Relaxed structures from a DFT study of anatase TiO2 with 2 In for Ti and 1 O vacancy in 16 formula units; lowest arrangement found, stress-free

They can include metastable forms, forms that only their symmetry keeps from distorting, and reference structures, such as a clean host or a free molecule. Many lattices were held, and may come from another functional. Learned potentials proposed many of the starting structures, and made any amorphous part.

A crystal, started in the anatase structure (In2Ti14O31), loosely relaxed in PBEsol with the lattice free:
{"group": "Pm", "cell": {"a": 7.623, "b": 7.535, "c": 9.896, "beta": 90.3}, "sites": [["In", "1a", 0.2462, 0, 0.2475], ["In", "1b", 0.0144, 0.5, 0.999], ["O", "1a", 0.2281, 0, 0.4674], ["O", "1a", 0.2441, 0, 0.0271], ["O", "1a", 0.4914, 0, 0.7851], ["O", "1a", 0.5073, 0, 0.1888], ["O", "1a", 0.7318, 0, 0.4526], ["O", "1a", 0.7412, 0, 0.0357], ["O", "1a", 0.981, 0, 0.1937], ["O", "1a", 0.9848, 0, 0.7866], ["O", "1b", 0.213, 0.5, 0.4718], ["O", "1b", 0.2832, 0.5, 0.0812], ["O", "1b", 0.4861, 0.5, 0.7867], ["O", "1b", 0.679, 0.5, 0.0908], ["O", "1b", 0.732, 0.5, 0.4598], ["O", "1b", 0.9922, 0.5, 0.7774], ["O", "1b", 0.9923, 0.5, 0.2191], ["O", "2c", 0.2387, 0.2454, 0.7045], ["O", "2c", 0.2827, 0.2681, 0.3099], ["O", "2c", 0.4877, 0.252, 0.5455], ["O", "2c", 0.4922, 0.25, 0.9438], ["O", "2c", 0.7354, 0.2513, 0.2983], ["O", "2c", 0.7367, 0.2489, 0.7016], ["O", "2c", 0.9834, 0.246, 0.5423], ["O", "2c", 0.9854, 0.244, 0.9442], ["Ti", "1a", 0.4868, 0, 0.9911], ["Ti", "1a", 0.7405, 0, 0.2429], ["Ti", "1a", 0.984, 0, 0.9936], ["Ti", "1b", 0.2216, 0.5, 0.2774], ["Ti", "1b", 0.4855, 0.5, 0.9822], ["Ti", "1b", 0.7623, 0.5, 0.2666], ["Ti", "2c", 0.2378, 0.2456, 0.5101], ["Ti", "2c", 0.4895, 0.2465, 0.7441], ["Ti", "2c", 0.7355, 0.2447, 0.5019], ["Ti", "2c", 0.9846, 0.2488, 0.7421]]}

A crystal, started in the anatase structure (In2Ti14O31), relaxed in PBEsol with the lattice free:
{"group": "Pm", "cell": {"a": 7.568, "b": 7.544, "c": 9.88, "beta": 90.14}, "sites": [["In", "1a", 0.2627, 0, 0.512], ["In", "1a", 0.9938, 0, 0.2541], ["O", "1a", 0.257, 0, 0.7261], ["O", "1a", 0.2789, 0, 0.3029], ["O", "1a", 0.5058, 0, 0.0353], ["O", "1a", 0.6841, 0, 0.3422], ["O", "1a", 0.7431, 0, 0.7146], ["O", "1a", 0.9944, 0, 0.469], ["O", "1a", 0.9973, 0, 0.0347], ["O", "1b", 0.0001, 0.5, 0.4571], ["O", "1b", 0.0067, 0.5, 0.0427], ["O", "1b", 0.2342, 0.5, 0.7141], ["O", "1b", 0.2512, 0.5, 0.2996], ["O", "1b", 0.4986, 0.5, 0.0431], ["O", "1b", 0.5034, 0.5, 0.4519], ["O", "1b", 0.7492, 0.5, 0.2996], ["O", "1b", 0.7589, 0.5, 0.7058], ["O", "2c", 0.2513, 0.2515, 0.9579], ["O", "2c", 0.2778, 0.263, 0.558], ["O", "2c", 0.5016, 0.2629, 0.7983], ["O", "2c", 0.5041, 0.2539, 0.1982], ["O", "2c", 0.7357, 0.2496, 0.5518], ["O", "2c", 0.75, 0.2574, 0.9552], ["O", "2c", 0.9875, 0.2605, 0.1999], ["O", "2c", 0.9979, 0.2469, 0.7964], ["Ti", "1a", 0.4942, 0, 0.2259], ["Ti", "1a", 0.7719, 0, 0.5195], ["Ti", "1b", 0.0006, 0.5, 0.2529], ["Ti", "1b", 0.2523, 0.5, 0.5023], ["Ti", "1b", 0.5023, 0.5, 0.2515], ["Ti", "1b", 0.7476, 0.5, 0.5011], ["Ti", "2c", 0.2488, 0.2546, 0.76], ["Ti", "2c", 0.502, 0.2575, 0.9965], ["Ti", "2c", 0.7486, 0.2548, 0.7551], ["Ti", "2c", 0.9994, 0.2519, 0.9977]]}

A crystal, started in the anatase structure (In2Ti14O31), relaxed in r2SCAN+rVV10 with the lattice free:
{"group": "Pm", "cell": {"a": 7.561, "b": 7.563, "c": 9.844, "beta": 90.15}, "sites": [["In", "1a", 0.0079, 0, 0.7448], ["In", "1a", 0.7349, 0, 0.4882], ["O", "1a", 0.0042, 0, 0.5284], ["O", "1a", 0.0044, 0, 0.9651], ["O", "1a", 0.2587, 0, 0.2848], ["O", "1a", 0.31, 0, 0.6609], ["O", "1a", 0.4943, 0, 0.9653], ["O", "1a", 0.7206, 0, 0.6977], ["O", "1a", 0.7409, 0, 0.2735], ["O", "1b", 0.2403, 0.5, 0.2941], ["O", "1b", 0.2505, 0.5, 0.7012], ["O", "1b", 0.4968, 0.5, 0.5475], ["O", "1b", 0.5028, 0.5, 0.9572], ["O", "1b", 0.7489, 0.5, 0.7012], ["O", "1b", 0.7669, 0.5, 0.2857], ["O", "1b", 0.994, 0.5, 0.9576], ["O", "1b", 0.9999, 0.5, 0.5419], ["O", "2c", 0.0024, 0.2455, 0.2044], ["O", "2c", 0.0108, 0.2598, 0.7989], ["O", "2c", 0.2503, 0.258, 0.0442], ["O", "2c", 0.2653, 0.249, 0.4491], ["O", "2c", 0.4954, 0.2537, 0.8011], ["O", "2c", 0.499, 0.2646, 0.2022], ["O", "2c", 0.7228, 0.2624, 0.4431], ["O", "2c", 0.7494, 0.251, 0.0415], ["Ti", "1a", 0.2274, 0, 0.4804], ["Ti", "1a", 0.5045, 0, 0.7745], ["Ti", "1b", 0.252, 0.5, 0.4989], ["Ti", "1b", 0.4982, 0.5, 0.7484], ["Ti", "1b", 0.748, 0.5, 0.4968], ["Ti", "1b", 0.9992, 0.5, 0.7483], ["Ti", "2c", 0.0009, 0.2511, 0.0012], ["Ti", "2c", 0.2518, 0.2549, 0.2451], ["Ti", "2c", 0.4987, 0.258, 0.0031], ["Ti", "2c", 0.7518, 0.2541, 0.2409]]}

A crystal, started in the anatase structure (In2Ti14O31), relaxed in LDA with the lattice free:
{"group": "Pm", "cell": {"a": 7.495, "b": 7.488, "c": 9.791, "beta": 90.16}, "sites": [["In", "1a", 0.2655, 0, 0.511], ["In", "1a", 0.9896, 0, 0.2557], ["O", "1a", 0.2578, 0, 0.7261], ["O", "1a", 0.2775, 0, 0.3016], ["O", "1a", 0.5056, 0, 0.0345], ["O", "1a", 0.6889, 0, 0.3396], ["O", "1a", 0.742, 0, 0.7153], ["O", "1a", 0.9959, 0, 0.4719], ["O", "1a", 0.9966, 0, 0.035], ["O", "1b", 0.0003, 0.5, 0.4577], ["O", "1b", 0.0073, 0.5, 0.0434], ["O", "1b", 0.2319, 0.5, 0.7129], ["O", "1b", 0.2512, 0.5, 0.2991], ["O", "1b", 0.4973, 0.5, 0.0436], ["O", "1b", 0.5032, 0.5, 0.4522], ["O", "1b", 0.7493, 0.5, 0.2993], ["O", "1b", 0.7607, 0.5, 0.7055], ["O", "2c", 0.251, 0.2511, 0.9582], ["O", "2c", 0.2802, 0.2625, 0.5577], ["O", "2c", 0.5012, 0.2647, 0.798], ["O", "2c", 0.5047, 0.2536, 0.1987], ["O", "2c", 0.7339, 0.2493, 0.5513], ["O", "2c", 0.7498, 0.258, 0.9555], ["O", "2c", 0.987, 0.2599, 0.2004], ["O", "2c", 0.9977, 0.2458, 0.796], ["Ti", "1a", 0.4946, 0, 0.2253], ["Ti", "1a", 0.7716, 0, 0.5199], ["Ti", "1b", 0.0007, 0.5, 0.2526], ["Ti", "1b", 0.2524, 0.5, 0.5029], ["Ti", "1b", 0.502, 0.5, 0.2514], ["Ti", "1b", 0.7477, 0.5, 0.5012], ["Ti", "2c", 0.2485, 0.2542, 0.7594], ["Ti", "2c", 0.5017, 0.2575, 0.9967], ["Ti", "2c", 0.7485, 0.2548, 0.7549], ["Ti", "2c", 0.9995, 0.2513, 0.9984]]}
